Relaxed structures from a DFT study of the Σ55 (9-52)[11-2] symmetric tilt grain boundary in bcc Ta

They can include metastable forms and reference structures, such as a clean host or a free molecule. Learned potentials proposed many of the starting structures, and made any amorphous part.

One form of the boundary (Ta78), relaxed in r2SCAN:
78
Lattice="8.0951 0 0 -1.3492 7.0752 0 0 0 25.0654" pbc="T T T"
Ta 3.369 5.579 0.288
Ta 6.046 6.486 0.473
Ta 2.096 0.246 0.784
Ta 4.85 1.245 0.982
Ta 7.476 2.076 1.316
Ta 2.022 3.047 1.782
Ta 4.719 3.901 2.049
Ta -0.583 4.685 2.22
Ta 0.629 0.32 3.147
Ta 3.427 1.157 3.232
Ta 4.654 6.472 3.245
Ta 1.881 5.461 3.588
Ta 6.191 2.315 3.752
Ta 0.806 2.872 4.504
Ta 3.751 3.491 4.697
Ta 6.908 5.088 4.867
Ta 7.364 0.597 5.627
Ta 4.634 0.777 5.647
Ta 1.987 0.34 5.686
Ta 1.333 4.719 6.512
Ta 4.286 5.428 6.458
Ta 6.268 3.231 6.732
Ta 3.403 2.68 7.388
Ta 0.691 1.936 7.663
Ta -0.852 6.076 7.974
Ta 6.061 0.767 8.14
Ta 1.934 7.009 8.282
Ta 4.799 5.107 9.084
Ta 2.051 4.318 9.24
Ta 7.407 3.459 9.477
Ta 4.719 2.476 9.925
Ta 2.025 1.657 10.179
Ta 7.47 0.715 10.479
Ta 3.346 6.918 10.836
Ta 0.649 6.018 11.011
Ta 6.076 5.091 11.433
Ta 3.377 4.184 11.743
Ta 0.662 3.276 12.02
Ta 6.059 2.408 12.347
Ta 3.376 1.496 12.821
Ta 0.7 0.589 13.006
Ta 4.65 6.829 13.317
Ta 1.896 5.83 13.514
Ta -0.73 4.999 13.849
Ta 4.724 4.029 14.314
Ta 2.027 3.174 14.582
Ta 7.329 2.391 14.753
Ta 6.117 6.755 15.68
Ta 2.092 0.604 15.778
Ta 3.319 5.918 15.764
Ta 4.865 1.615 16.12
Ta 0.555 4.761 16.285
Ta 5.94 4.203 17.037
Ta 2.995 3.584 17.23
Ta -0.162 1.987 17.4
Ta 2.112 6.298 18.179
Ta -0.618 6.478 18.159
Ta 4.759 6.735 18.219
Ta 2.46 1.647 18.991
Ta 5.413 2.356 19.045
Ta 0.478 3.844 19.265
Ta 3.343 4.395 19.921
Ta 6.055 5.139 20.196
Ta 7.598 1 20.506
Ta 0.685 6.308 20.673
Ta 4.812 0.066 20.815
Ta 1.947 1.969 21.616
Ta 4.695 2.758 21.772
Ta -0.661 3.616 22.01
Ta 2.027 4.599 22.458
Ta 4.721 5.418 22.712
Ta -0.724 6.361 23.011
Ta 3.4 0.157 23.368
Ta 6.097 1.057 23.543
Ta 0.67 1.984 23.965
Ta 3.369 2.891 24.276
Ta 6.084 3.799 24.553
Ta 0.687 4.667 24.88

One form of the boundary (Ta160), relaxed in r2SCAN:
160
Lattice="16.1902 0 0 -1.3492 7.0752 0 0 0 25.7038" pbc="T T T"
Ta 3.46 5.557 0.027
Ta 11.347 5.61 0.415
Ta 6.072 6.477 0.481
Ta 2.046 0.298 0.731
Ta 14.079 6.512 0.673
Ta 10.124 0.23 0.847
Ta 4.841 1.139 1.031
Ta 12.858 1.286 1.024
Ta 15.703 2.169 1.233
Ta 7.442 2.064 1.388
Ta 2.168 2.968 1.551
Ta 10.042 3.003 1.87
Ta 4.786 3.912 1.994
Ta 12.73 3.927 2.144
Ta 7.512 4.681 2.318
Ta -0.646 4.828 2.296
Ta 2.149 5.595 2.446
Ta 8.68 0.324 3.286
Ta 11.443 1.09 3.341
Ta 3.414 1.278 3.379
Ta 14.28 2.008 3.387
Ta 0.687 0.307 3.473
Ta 12.819 6.325 3.569
Ta 4.547 6.496 3.557
Ta 9.938 5.437 3.729
Ta 6.138 2.364 3.866
Ta 0.889 3.239 3.969
Ta 8.852 2.843 4.645
Ta 11.67 3.494 4.796
Ta 3.677 3.765 4.795
Ta 14.562 4.356 4.842
Ta 6.85 5.124 5.008
Ta 1.541 5.955 5.063
Ta 12.807 1.071 5.742
Ta 10.158 0.302 5.838
Ta 7.367 0.632 5.829
Ta 2.006 1.489 5.825
Ta 15.453 1.714 5.796
Ta 4.686 1.08 5.904
Ta 12.057 5.575 6.519
Ta -1.128 6.325 6.571
Ta 9.251 4.639 6.719
Ta 4.178 5.547 6.739
Ta 6.308 3.333 6.936
Ta 0.915 4.119 6.923
Ta 14.149 3.573 7.469
Ta 11.432 2.756 7.56
Ta 3.495 2.813 7.819
Ta 8.774 1.885 7.871
Ta 7.216 6.105 8.187
Ta 1.878 6.919 8.162
Ta 14.136 0.799 8.31
Ta 0.711 1.657 8.267
Ta 6.054 0.839 8.388
Ta 10.039 7.055 8.458
Ta 12.844 5.252 9.245
Ta -0.579 5.995 9.171
Ta 10.112 4.368 9.439
Ta 4.811 5.14 9.37
Ta 2.066 4.309 9.631
Ta 7.413 3.472 9.731
Ta -0.634 3.35 9.978
Ta 12.792 2.537 10.115
Ta 4.781 2.499 10.268
Ta 10.084 1.679 10.364
Ta 2.151 1.569 10.606
Ta 7.46 0.704 10.755
Ta 15.539 0.731 10.903
Ta 11.408 6.926 11.022
Ta 3.396 6.908 11.168
Ta 8.711 6.038 11.255
Ta 0.73 5.962 11.513
Ta 14.138 5.092 11.694
Ta 6.086 5.11 11.782
Ta 11.381 4.237 11.958
Ta 3.453 4.143 12.128
Ta 8.732 3.319 12.31
Ta 0.753 3.202 12.433
Ta 6.113 2.42 12.69
Ta 14.108 2.376 12.655
Ta 11.381 1.519 12.878
Ta 8.769 0.598 13.333
Ta 3.494 1.465 13.267
Ta 0.762 0.563 13.525
Ta 12.795 6.777 13.583
Ta 4.717 6.846 13.699
Ta 1.983 5.789 13.876
Ta 10.001 5.936 13.883
Ta -0.862 4.906 14.085
Ta 7.399 5.011 14.24
Ta 12.673 4.107 14.402
Ta 4.799 4.072 14.722
Ta 10.055 3.164 14.846
Ta 2.111 3.148 14.995
Ta 15.487 2.248 15.148
Ta 7.329 2.394 15.17
Ta 12.692 1.48 15.298
Ta 6.161 6.752 16.138
Ta 0.561 5.067 16.238
Ta 11.427 5.797 16.231
Ta 3.398 5.985 16.193
Ta 14.154 6.768 16.324
Ta 10.294 0.579 16.408
Ta 2.022 0.75 16.421
Ta 4.904 1.638 16.581
Ta 8.703 4.711 16.718
Ta 13.953 3.836 16.821
Ta 5.989 4.233 17.497
Ta 11.164 3.31 17.646
Ta 3.171 3.582 17.648
Ta 0.279 2.72 17.694
Ta 13.3 1.12 17.915
Ta 7.991 1.951 17.86
Ta -0.612 5.362 18.648
Ta 2.034 6.004 18.594
Ta 12.835 5.586 18.677
Ta 7.474 6.443 18.681
Ta 4.683 6.773 18.69
Ta 10.156 5.995 18.756
Ta 15.969 0.75 19.423
Ta 2.784 1.501 19.371
Ta 10.663 1.528 19.59
Ta 5.59 2.436 19.571
Ta 13.926 2.956 19.775
Ta 8.533 3.742 19.788
Ta 0.693 3.502 20.321
Ta 3.409 4.319 20.412
Ta 11.346 4.262 20.671
Ta 6.067 5.191 20.723
Ta 12.964 0.156 21.014
Ta 7.625 0.97 21.039
Ta 14.13 5.418 21.119
Ta 8.787 6.236 21.24
Ta 0.705 6.276 21.162
Ta 4.802 0.02 21.31
Ta 15.42 1.08 22.023
Ta 1.997 1.823 22.097
Ta 10.03 1.936 22.222
Ta 4.729 2.707 22.291
Ta 12.775 2.767 22.483
Ta 7.428 3.603 22.583
Ta 15.475 3.725 22.83
Ta 2.049 4.538 22.967
Ta 10.06 4.577 23.12
Ta 4.757 5.396 23.216
Ta 12.69 5.506 23.458
Ta 7.381 6.371 23.607
Ta -0.698 6.344 23.755
Ta 3.433 0.15 23.874
Ta 11.445 0.167 24.02
Ta 6.13 1.037 24.107
Ta 14.111 1.113 24.365
Ta 0.703 1.983 24.546
Ta 8.755 1.966 24.634
Ta 3.46 2.838 24.81
Ta 11.389 2.932 24.98
Ta 6.109 3.756 25.162
Ta 14.089 3.873 25.285
Ta 0.733 4.699 25.507
Ta 8.728 4.656 25.542

One form of the boundary (Ta154), relaxed in r2SCAN:
154
Lattice="8.0951 0 0 -2.6984 14.1504 0 0 0 24.7355" pbc="T T T"
Ta 3.329 5.585 0.231
Ta 1.976 12.7 0.264
Ta 6.003 6.497 0.458
Ta 4.68 13.592 0.466
Ta 2.034 0.315 0.788
Ta 0.677 7.361 0.834
Ta 4.718 1.237 1.102
Ta 3.327 8.298 1.124
Ta 7.419 2.068 1.321
Ta 5.998 9.151 1.371
Ta 2.003 3.026 1.804
Ta 0.598 10.154 1.792
Ta 4.756 3.89 2.002
Ta 3.344 11.022 2.065
Ta -0.616 4.682 2.188
Ta -1.985 11.794 2.222
Ta 4.613 6.57 3.044
Ta 3.279 13.696 3.044
Ta -0.73 7.47 3.137
Ta 0.65 0.383 3.162
Ta 1.791 5.724 3.174
Ta 0.49 12.714 3.353
Ta 3.388 1.386 3.575
Ta 1.981 8.684 3.587
Ta 6.105 2.289 3.916
Ta 4.729 9.415 3.869
Ta 0.828 2.864 4.517
Ta 3.675 4.016 4.516
Ta -0.522 9.969 4.561
Ta 6.909 5.06 4.805
Ta 2.679 11.411 4.854
Ta 5.639 12.139 4.865
Ta 3.235 7.24 5.475
Ta 5.99 7.605 5.575
Ta 1.971 0.219 5.711
Ta 7.331 0.401 5.672
Ta 0.583 7.305 5.659
Ta 1.988 14.116 5.664
Ta 1.375 4.695 6.422
Ta 0.172 11.781 6.481
Ta 5.046 10.198 6.624
Ta 6.411 3.184 6.699
Ta 4.407 5.254 6.687
Ta 3.507 2.49 6.962
Ta 2.109 9.609 6.958
Ta 0.797 1.923 7.571
Ta -0.589 8.995 7.582
Ta 3.227 12.169 7.813
Ta -0.723 6.079 8.024
Ta 6.135 0.793 8.092
Ta 4.769 7.819 8.051
Ta -2.074 13.139 8.077
Ta 2.037 6.956 8.176
Ta 0.642 14.05 8.234
Ta 2.169 4.261 9.103
Ta 4.899 5.105 9.128
Ta 0.76 11.325 9.151
Ta 6.067 10.541 9.304
Ta -0.598 3.453 9.37
Ta 3.377 9.66 9.638
Ta 4.762 2.436 9.794
Ta 0.751 8.678 10.027
Ta 2.089 1.634 10.073
Ta 7.555 0.737 10.353
Ta 6.169 7.815 10.353
Ta 2.095 13.914 10.645
Ta 3.418 6.949 10.739
Ta 0.761 6.005 10.911
Ta -0.678 13.084 10.881
Ta 4.701 12.176 11.098
Ta 6.193 5.089 11.362
Ta 3.45 4.179 11.649
Ta 2.035 11.253 11.624
Ta 0.744 3.283 11.908
Ta -0.674 10.373 11.851
Ta 6.106 2.37 12.234
Ta 4.72 9.515 12.169
Ta 3.421 1.451 12.631
Ta 2.068 8.565 12.599
Ta 0.716 0.558 12.834
Ta -0.606 7.653 12.826
Ta 4.72 6.789 13.202
Ta 3.363 13.835 13.156
Ta 2.07 5.852 13.492
Ta 0.679 12.914 13.47
Ta -0.602 4.999 13.739
Ta -2.022 12.082 13.688
Ta 4.799 3.997 14.159
Ta 3.394 11.124 14.171
Ta 2.052 3.129 14.433
Ta 0.641 10.261 14.37
Ta 7.381 2.356 14.59
Ta 6.013 9.469 14.556
Ta 2.118 0.454 15.411
Ta 0.784 7.581 15.412
Ta 6.127 6.68 15.504
Ta 3.606 8.427 15.542
Ta 4.747 13.768 15.53
Ta 4.906 1.437 15.721
Ta 2.008 12.764 15.943
Ta 3.415 5.466 15.954
Ta 0.668 4.736 16.237
Ta -0.708 11.861 16.284
Ta 5.919 4.182 16.929
Ta 1.721 10.134 16.883
Ta 4.569 11.286 16.885
Ta -0.242 2.011 17.233
Ta 2.718 2.739 17.221
Ta -1.512 9.09 17.173
Ta 2.162 6.91 17.843
Ta -0.594 6.546 17.942
Ta 3.409 0.034 18.031
Ta 4.814 6.845 18.026
Ta -1.934 13.749 18.04
Ta 3.426 13.931 18.078
Ta 5.225 2.369 18.849
Ta 4.022 9.455 18.79
Ta 0.351 3.952 18.992
Ta 0.99 8.896 19.054
Ta -1.014 10.966 19.067
Ta 3.288 4.542 19.325
Ta 1.889 11.66 19.33
Ta 5.985 5.156 19.95
Ta 4.599 12.228 19.939
Ta 2.17 1.981 20.181
Ta 7.47 1.012 20.445
Ta 0.628 6.332 20.419
Ta 6.12 8.071 20.392
Ta 3.359 7.194 20.544
Ta -0.739 13.357 20.459
Ta 4.755 0.1 20.602
Ta 4.637 2.825 21.519
Ta 0.498 9.045 21.495
Ta 3.227 9.889 21.471
Ta -0.671 3.609 21.672
Ta 5.995 10.697 21.738
Ta 2.02 4.49 22.005
Ta 0.635 11.714 22.162
Ta 4.646 5.472 22.395
Ta 3.308 12.517 22.441
Ta -0.773 6.335 22.721
Ta -2.158 13.413 22.721
Ta 3.302 0.237 23.013
Ta 1.979 7.202 23.107
Ta 6.074 1.067 23.248
Ta 4.636 8.146 23.278
Ta 0.696 1.974 23.466
Ta -0.797 9.061 23.73
Ta 3.362 2.897 23.992
Ta 1.947 9.972 24.017
Ta 6.071 3.777 24.219
Ta 4.653 10.867 24.276
Ta 0.677 4.635 24.537
Ta -0.709 11.78 24.602

One form of the boundary (Ta82), relaxed in r2SCAN:
82
Lattice="8.0951 0 0 -1.3492 7.0752 0 0 0 26.1988" pbc="T T T"
Ta -0.961 6.183 0.188
Ta 1.756 7.069 0.584
Ta 5.799 0.883 0.8
Ta 0.37 1.789 1.228
Ta 3.085 2.698 1.551
Ta 5.803 3.61 1.764
Ta 0.387 4.525 2.158
Ta 3.081 5.416 2.444
Ta 5.783 6.301 2.713
Ta 1.723 0.132 3.135
Ta 4.441 1.042 3.374
Ta 7.185 1.94 3.665
Ta 1.735 2.861 4.116
Ta 4.416 3.769 4.288
Ta 7.16 4.639 4.675
Ta 1.738 5.538 5.016
Ta 4.458 6.417 5.202
Ta 0.414 0.286 5.678
Ta 3.129 1.188 5.89
Ta 5.9 2.041 5.994
Ta 0.321 3.004 6.914
Ta 3.057 3.896 6.981
Ta 5.776 4.799 7.082
Ta 0.298 5.739 7.536
Ta 3.121 6.647 7.69
Ta 7.391 0.447 8.282
Ta 2.126 1.289 8.424
Ta 5.013 2.211 8.39
Ta 1.502 4.512 9.508
Ta 4.369 5.31 9.489
Ta 6.779 3.889 9.73
Ta 3.589 2.819 10.491
Ta 0.762 1.959 10.552
Ta 6.251 1.01 10.796
Ta 3.602 0.083 10.896
Ta -0.421 6.326 11.134
Ta 5.107 5.383 11.973
Ta 2.321 4.567 12.164
Ta -0.377 3.646 12.389
Ta 5.056 2.668 12.816
Ta 2.3 1.771 12.997
Ta 7.707 0.892 13.287
Ta 4.99 0.006 13.683
Ta 0.947 6.192 13.9
Ta 6.376 5.286 14.327
Ta 3.66 4.378 14.65
Ta 0.943 3.465 14.864
Ta 6.359 2.551 15.257
Ta 3.665 1.659 15.543
Ta 0.963 0.775 15.813
Ta 5.023 6.943 16.234
Ta 2.305 6.033 16.473
Ta -0.439 5.135 16.765
Ta 5.011 4.214 17.215
Ta 2.329 3.306 17.388
Ta -0.414 2.436 17.775
Ta 5.008 1.537 18.116
Ta 2.288 0.658 18.301
Ta 6.332 6.79 18.777
Ta 3.617 5.887 18.989
Ta 0.846 5.035 19.093
Ta 6.425 4.071 20.013
Ta 3.689 3.179 20.08
Ta 0.97 2.277 20.182
Ta 6.448 1.336 20.636
Ta 3.625 0.428 20.789
Ta -0.645 6.628 21.382
Ta 1.733 4.864 21.489
Ta 4.62 5.786 21.524
Ta 2.377 1.765 22.589
Ta 5.244 2.563 22.608
Ta -0.033 3.186 22.829
Ta 3.157 4.256 23.59
Ta 5.984 5.117 23.651
Ta 0.495 6.065 23.895
Ta 3.144 6.992 23.995
Ta 7.167 0.749 24.233
Ta 1.639 1.692 25.072
Ta 4.425 2.509 25.263
Ta 7.123 3.429 25.489
Ta 1.69 4.407 25.915
Ta 4.446 5.305 26.096

One form of the boundary (Ta82), relaxed in r2SCAN:
82
Lattice="8.0951 0 0 -1.3492 7.0752 0 0 0 26.313" pbc="T T T"
Ta 5.388 5.616 0.008
Ta -0.051 6.52 0.425
Ta 3.987 0.375 0.632
Ta 6.695 1.251 1.005
Ta 1.273 2.134 1.371
Ta 4 2.996 1.623
Ta 6.719 3.924 2.004
Ta 1.319 4.814 2.264
Ta 4.052 5.678 2.318
Ta 6.612 6.647 2.99
Ta 2.501 0.512 3.188
Ta 5.292 1.37 3.48
Ta 0.047 2.224 4.082
Ta 2.755 3.2 4.42
Ta 5.423 4.29 4.54
Ta 2.933 5.935 4.613
Ta 0.124 4.926 4.721
Ta 0.215 0.011 6.037
Ta 2.908 0.87 5.955
Ta 5.887 1.94 5.97
Ta 4.382 6.26 6.82
Ta 1.569 5.364 7.037
Ta 6.881 4.399 7.188
Ta 4.049 3.547 7.399
Ta 1.308 2.61 7.535
Ta 6.857 1.674 8.349
Ta 4.09 0.881 8.504
Ta 0.057 7.036 8.741
Ta 5.518 6.05 9.202
Ta 2.794 5.214 9.436
Ta 0.09 4.302 9.706
Ta 5.443 3.406 10.103
Ta 2.746 2.518 10.316
Ta 0.09 1.615 10.726
Ta 5.46 0.718 11.045
Ta 1.411 6.879 11.274
Ta 6.824 5.975 11.649
Ta 4.11 5.07 11.963
Ta 1.402 4.177 12.243
Ta 6.795 3.284 12.644
Ta 4.097 2.378 12.894
Ta 1.358 1.459 13.165
Ta 6.797 0.555 13.582
Ta 2.759 6.7 13.788
Ta 0.051 5.825 14.161
Ta 5.472 4.941 14.527
Ta 2.746 4.079 14.779
Ta 0.027 3.151 15.16
Ta 5.426 2.261 15.42
Ta 2.693 1.397 15.474
Ta 0.134 0.428 16.147
Ta 4.245 6.563 16.344
Ta 1.454 5.705 16.636
Ta 6.699 4.851 17.239
Ta 3.991 3.875 17.577
Ta 1.323 2.785 17.696
Ta 3.813 1.14 17.769
Ta 6.622 2.149 17.877
Ta 0.859 5.136 19.127
Ta 3.838 6.205 19.112
Ta 6.53 7.064 19.194
Ta 2.364 0.815 19.976
Ta 5.177 1.711 20.193
Ta -0.135 2.676 20.344
Ta 2.697 3.528 20.555
Ta 5.438 4.465 20.692
Ta -0.111 5.402 21.506
Ta 2.656 6.194 21.66
Ta 6.689 0.039 21.897
Ta 1.228 1.026 22.358
Ta 3.952 1.861 22.593
Ta 6.656 2.773 22.862
Ta 1.303 3.669 23.26
Ta 4 4.557 23.472
Ta 6.656 5.46 23.883
Ta 1.286 6.357 24.201
Ta 5.335 0.197 24.431
Ta -0.078 1.1 24.805
Ta 2.635 2.005 25.12
Ta 5.344 2.898 25.399
Ta -0.049 3.792 25.8
Ta 2.649 4.697 26.05

The cleaved cell (Ta78, net moment 0.9 μB), relaxed in r2SCAN:
78
Lattice="8.0951 0 0 -1.3492 7.0752 0 0 0 38.0654" pbc="T T F"
Ta 4.845 0.954 7.123
Ta 2.179 0.082 7.265
Ta 6.126 6.365 7.58
Ta 3.425 5.435 7.771
Ta 0.705 4.555 8.038
Ta 6.123 3.625 8.346
Ta 3.42 2.685 8.657
Ta 0.734 1.797 8.908
Ta 6.124 0.884 9.385
Ta 2.07 7.058 9.653
Ta -0.625 6.145 9.91
Ta 4.781 5.221 10.23
Ta 2.075 4.312 10.524
Ta -0.617 3.444 10.812
Ta 4.758 2.554 11.218
Ta 2.066 1.637 11.521
Ta 7.469 0.726 11.852
Ta 3.392 6.905 12.169
Ta 0.696 6.008 12.4
Ta 6.09 5.1 12.735
Ta 3.407 4.159 13.067
Ta 0.704 3.261 13.357
Ta 6.093 2.414 13.675
Ta 3.424 1.494 14.144
Ta 0.729 0.593 14.367
Ta 4.686 6.817 14.639
Ta 1.936 5.813 14.858
Ta -0.71 4.991 15.19
Ta 4.757 4.031 15.64
Ta 2.057 3.154 15.923
Ta 7.353 2.381 16.103
Ta 6.137 6.746 17.014
Ta 2.113 0.591 17.125
Ta 3.337 5.901 17.102
Ta 4.889 1.602 17.453
Ta 0.573 4.747 17.628
Ta 5.953 4.196 18.377
Ta 3.014 3.562 18.574
Ta -0.135 1.978 18.742
Ta 2.136 6.281 19.518
Ta -0.596 6.465 19.5
Ta 4.781 6.723 19.555
Ta 2.493 1.628 20.347
Ta 5.441 2.339 20.38
Ta 0.495 3.824 20.613
Ta 3.365 4.373 21.257
Ta 6.075 5.123 21.541
Ta 7.619 0.978 21.853
Ta 0.711 6.284 22.007
Ta 4.842 0.048 22.152
Ta 1.965 1.939 22.97
Ta 4.718 2.722 23.113
Ta -0.634 3.594 23.365
Ta 2.043 4.581 23.793
Ta 4.747 5.4 24.038
Ta -0.694 6.348 24.333
Ta 3.411 0.139 24.718
Ta 6.102 1.04 24.918
Ta 0.683 1.976 25.342
Ta 3.405 2.847 25.64
Ta 6.115 3.757 25.885
Ta 0.723 4.678 26.244
Ta 3.431 5.585 26.575
Ta 6.113 6.503 26.826
Ta 2.081 0.312 27.24
Ta 4.776 1.187 27.528
Ta 7.48 2.097 27.834
Ta 2.09 3.011 28.16
Ta 4.784 3.916 28.412
Ta -0.616 4.823 28.677
Ta 2.087 5.741 29.155
Ta 4.779 6.63 29.397
Ta 0.737 0.495 29.701
Ta 3.416 1.42 30.022
Ta 6.137 2.307 30.294
Ta 0.745 3.239 30.485
Ta 3.545 4.025 30.796
Ta 6.206 4.901 30.942

The cleaved cell (Ta78, net moment 0.4 μB), relaxed in r2SCAN:
78
Lattice="8.0951 0 0 -1.3492 7.0752 0 0 0 38.0654" pbc="T T F"
Ta 4.817 0.916 7.003
Ta 6.103 6.361 7.455
Ta 3.567 5.362 7.577
Ta 0.755 4.61 7.978
Ta 6.173 3.589 8.146
Ta 3.44 2.753 8.503
Ta 0.767 1.827 8.725
Ta 6.147 0.887 9.209
Ta 3.357 0.006 9.265
Ta -0.672 6.142 9.737
Ta 4.779 5.23 10.04
Ta 2.063 4.329 10.339
Ta -0.598 3.436 10.605
Ta 4.754 2.55 11.014
Ta 2.058 1.653 11.272
Ta 7.456 0.746 11.65
Ta 3.359 6.928 11.937
Ta 0.697 6.031 12.198
Ta 6.08 5.108 12.563
Ta 3.395 4.181 12.852
Ta 0.696 3.276 13.156
Ta 6.08 2.426 13.473
Ta 3.414 1.507 13.918
Ta 0.725 0.604 14.167
Ta 4.672 6.842 14.432
Ta 1.927 5.838 14.642
Ta -0.711 5.001 14.997
Ta 4.754 4.049 15.422
Ta 2.057 3.172 15.708
Ta 7.364 2.397 15.896
Ta 6.136 6.758 16.806
Ta 2.111 0.606 16.922
Ta 3.336 5.92 16.889
Ta 4.89 1.62 17.232
Ta 0.579 4.759 17.42
Ta 5.958 4.205 18.154
Ta 3.027 3.588 18.361
Ta -0.142 1.992 18.539
Ta 2.138 6.299 19.309
Ta -0.596 6.477 19.29
Ta 4.783 6.735 19.345
Ta 2.483 1.646 20.123
Ta 5.432 2.356 20.167
Ta 0.5 3.837 20.413
Ta 3.365 4.391 21.05
Ta 6.074 5.143 21.338
Ta 7.62 1.005 21.636
Ta 0.709 6.307 21.795
Ta 4.84 0.068 21.935
Ta 1.967 1.963 22.748
Ta 4.722 2.739 22.903
Ta -0.629 3.624 23.172
Ta 2.048 4.599 23.583
Ta 4.751 5.418 23.822
Ta -0.695 6.38 24.129
Ta 3.419 0.169 24.485
Ta 6.11 1.067 24.715
Ta 0.686 1.998 25.127
Ta 3.415 2.866 25.421
Ta 6.115 3.786 25.717
Ta 0.712 4.698 26.03
Ta 3.45 5.593 26.342
Ta 6.116 6.522 26.64
Ta 2.074 0.346 26.98
Ta 4.793 1.231 27.313
Ta 7.474 2.124 27.636
Ta 2.099 3.018 27.966
Ta 4.795 3.925 28.237
Ta -0.616 4.849 28.522
Ta 2.084 5.749 28.805
Ta 4.788 6.672 29.225
Ta 0.731 0.479 29.516
Ta 3.446 1.403 29.805
Ta 6.109 2.354 30.118
Ta 0.742 3.233 30.404
Ta 3.456 4.139 30.579
Ta 6.225 4.975 30.897
Ta 0.789 5.814 31.063
